Relaxed structures: Fm-3m PbSe(100) on I-43m Ca4Al6O13(100)

4 cells of PbSe(100) on 1 of Ca4Al6O13(100), with [01-1] along [001]; the film is strained by +1.1% and +1.1% in the plane and −0.1% along its normal. The learned potential PET-MAD placed the film on the substrate, for up to three pairs of terminations. DFT then relaxed up to 6 Å on each side of the interface, with the rest of the substrate held and the rest of the film rigid, and the same atoms of each slab alone.

The interface (30 Al, 20 Ca, 65 O, 32 Pb and 32 Se atoms), relaxed in r2SCAN+rVV10:
179
Lattice="8.7841 0 0 0 8.7841 0 0 0 60.48" pbc="T T F"
Ca 3.032 1.887 7.428
O 0.798 2.04 7.352
Al 0.293 3.564 7.922
O 4.991 1.2 8.448
O 1.289 4.854 8.354
O 7.483 3.464 8.51
Ca 7.353 1.173 8.551
O 5.714 5.687 9.01
O 3.197 3.094 9.175
Al 6.621 4.373 9.731
Al 2.229 4.425 9.757
Al 4.478 2.107 9.867
Al 4.611 6.43 10.024
O 8.444 0.33 10.199
O 3.149 5.717 10.525
O 5.654 3.172 10.608
O 7.582 5.138 10.988
O 3.624 1.178 11.089
O 1.282 3.696 11.053
O 5.221 7.58 11.111
Ca 1.317 1.418 11.198
Ca 7.533 7.421 11.217
Al 0.001 4.402 12.011
Al 4.389 8.777 12.103
Ca 5.776 3.036 12.87
Ca 2.992 5.713 12.875
O 8.02 3.184 13.012
O 0.766 5.644 12.989
O 5.582 0.815 13.074
O 3.183 7.943 13.057
O 1.229 1.229 13.459
O 7.555 7.555 13.459
Al 2.196 0 14.246
Al 6.588 0 14.246
Al 0 2.196 14.246
O 4.392 4.392 14.246
Al 0 6.588 14.246
O 7.555 1.229 15.034
O 1.229 7.555 15.034
O 3.163 0.787 15.476
O 0.787 3.163 15.476
O 7.997 5.621 15.476
O 5.621 7.997 15.476
Ca 3.043 3.043 15.596
Ca 5.742 5.742 15.596
Al 4.392 0 16.443
Al 0 4.392 16.443
Ca 7.434 1.349 17.289
Ca 1.349 7.434 17.289
O 5.179 1.229 17.409
O 7.555 3.605 17.409
O 1.229 5.179 17.409
O 3.605 7.555 17.409
O 3.163 3.163 17.851
O 5.621 5.621 17.851
O 0 0 18.639
Al 4.392 2.196 18.639
Al 2.196 4.392 18.639
Al 6.588 4.392 18.639
Al 4.392 6.588 18.639
O 5.621 3.163 19.425
O 3.163 5.621 19.425
O 3.605 1.229 19.868
O 1.229 3.605 19.868
O 7.555 5.179 19.868
O 5.179 7.555 19.868
Ca 1.349 1.349 19.988
Ca 7.434 7.434 19.988
Al 4.392 0 20.834
Al 0 4.392 20.834
Ca 5.742 3.043 21.681
Ca 3.043 5.742 21.681
O 5.621 0.787 21.801
O 7.997 3.163 21.801
O 0.787 5.621 21.801
O 3.163 7.997 21.801
O 1.229 1.229 22.244
O 7.555 7.555 22.244
Al 2.196 0 23.03
Al 6.588 0 23.03
Al 0 2.196 23.03
O 4.392 4.392 23.03
Al 0 6.588 23.03
O 7.555 1.229 23.818
O 1.229 7.555 23.818
O 5.601 7.918 24.222
O 3.174 0.764 24.26
Ca 3.016 3.018 24.323
O 0.759 3.188 24.275
O 8.014 5.653 24.291
Ca 5.789 5.682 24.504
Al 4.4 8.729 25.203
Al 0.016 4.429 25.271
Ca 1.258 7.444 26.01
Ca 7.47 1.461 26.093
O 5.159 1.173 26.166
O 3.601 7.482 26.197
O 7.528 3.762 26.258
O 1.223 5.191 26.285
O 3.298 3.38 26.525
O 0.294 0.289 26.995
O 5.725 5.763 26.96
Al 4.315 2.193 27.322
Al 4.189 6.365 27.33
Al 2.168 4.337 27.476
Al 6.639 4.406 27.631
O 5.634 3.069 28.08
O 3.088 5.603 28.396
O 1.283 3.294 28.521
Ca 1.365 0.991 28.692
O 3.669 1.247 28.652
O 7.614 4.779 29.075
Al 8.674 3.469 29.503
Ca 5.693 1.595 29.674
O 7.994 1.871 29.685
Pb 3.19 5.723 30.993
Pb 7.37 5.813 31.38
Se 1.146 8.066 31.469
Se 5.348 8.127 31.592
Se 5.32 3.767 31.703
Se 0.922 3.852 31.727
Pb 3.139 1.38 31.842
Pb 7.943 1.252 31.947
Se 7.524 5.918 34.643
Se 3.117 1.505 34.691
Pb 5.355 3.718 34.697
Se 3.14 5.925 34.663
Pb 1.005 7.969 34.743
Pb 5.325 8.037 34.706
Pb 0.89 3.757 34.83
Se 7.526 1.565 34.917
Pb 3.137 1.519 37.794
Pb 7.529 1.519 37.794
Se 0.941 3.715 37.794
Se 5.333 3.715 37.794
Pb 3.137 5.911 37.794
Pb 7.529 5.911 37.794
Se 0.941 8.107 37.794
Se 5.333 8.107 37.794
Se 3.137 1.519 40.864
Se 7.529 1.519 40.864
Pb 0.941 3.715 40.864
Pb 5.333 3.715 40.864
Se 3.137 5.911 40.864
Se 7.529 5.911 40.864
Pb 0.941 8.107 40.864
Pb 5.333 8.107 40.864
Pb 3.137 1.519 43.934
Pb 7.529 1.519 43.934
Se 0.941 3.715 43.934
Se 5.333 3.715 43.934
Pb 3.137 5.911 43.934
Pb 7.529 5.911 43.934
Se 0.941 8.107 43.934
Se 5.333 8.107 43.934
Se 3.137 1.519 47.005
Se 7.529 1.519 47.005
Pb 0.941 3.715 47.005
Pb 5.333 3.715 47.005
Se 3.137 5.911 47.005
Se 7.529 5.911 47.005
Pb 0.941 8.107 47.005
Pb 5.333 8.107 47.005
Pb 3.134 1.515 50.221
Pb 7.526 1.515 50.221
Se 0.937 3.706 50.2
Se 5.329 3.706 50.2
Pb 3.134 5.907 50.221
Pb 7.526 5.907 50.221
Se 0.937 8.098 50.2
Se 5.329 8.098 50.2
Se 3.132 1.513 53.104
Se 7.524 1.513 53.104
Pb 0.934 3.722 53.067
Pb 5.326 3.722 53.067
Se 3.132 5.905 53.104
Se 7.524 5.905 53.104
Pb 0.934 8.114 53.067
Pb 5.326 8.114 53.067

The strained slab of Fm-3m PbSe(100) alone (32 Pb and 32 Se atoms), relaxed in r2SCAN+rVV10:
64
Lattice="8.7841 0 0 0 8.7841 0 0 0 34.56" pbc="T T F"
Pb 7.512 1.404 6.636
Pb 3.144 1.589 6.64
Se 1.011 3.711 6.594
Se 5.251 3.677 6.594
Pb 3.117 5.796 6.64
Pb 7.535 5.981 6.64
Se 0.859 8.069 6.597
Se 5.403 8.101 6.595
Se 3.133 1.508 9.512
Se 7.521 1.492 9.509
Pb 0.948 3.7 9.494
Pb 5.316 3.692 9.494
Se 3.128 5.885 9.512
Se 7.523 5.9 9.512
Pb 0.925 8.083 9.494
Pb 5.338 8.089 9.496
Pb 3.134 1.504 12.675
Pb 7.526 1.504 12.675
Se 0.938 3.7 12.675
Se 5.33 3.7 12.675
Pb 3.134 5.896 12.675
Pb 7.526 5.896 12.675
Se 0.938 8.091 12.675
Se 5.33 8.091 12.675
Se 3.134 1.504 15.745
Se 7.526 1.504 15.745
Pb 0.938 3.7 15.745
Pb 5.33 3.7 15.745
Se 3.134 5.896 15.745
Se 7.526 5.896 15.745
Pb 0.938 8.091 15.745
Pb 5.33 8.091 15.745
Pb 3.134 1.504 18.816
Pb 7.526 1.504 18.816
Se 0.938 3.7 18.816
Se 5.33 3.7 18.816
Pb 3.134 5.896 18.816
Pb 7.526 5.896 18.816
Se 0.938 8.091 18.816
Se 5.33 8.091 18.816
Se 3.134 1.504 21.886
Se 7.526 1.504 21.886
Pb 0.938 3.7 21.886
Pb 5.33 3.7 21.886
Se 3.134 5.896 21.886
Se 7.526 5.896 21.886
Pb 0.938 8.091 21.886
Pb 5.33 8.091 21.886
Pb 3.13 1.5 25.103
Pb 7.522 1.5 25.103
Se 0.933 3.691 25.082
Se 5.325 3.691 25.082
Pb 3.13 5.892 25.103
Pb 7.522 5.892 25.103
Se 0.933 8.083 25.082
Se 5.325 8.083 25.082
Pb 0.93 3.707 27.948
Pb 5.322 3.707 27.948
Pb 0.93 8.099 27.948
Pb 5.322 8.099 27.948
Se 3.128 1.498 27.986
Se 7.52 1.498 27.986
Se 3.128 5.89 27.986
Se 7.52 5.89 27.986
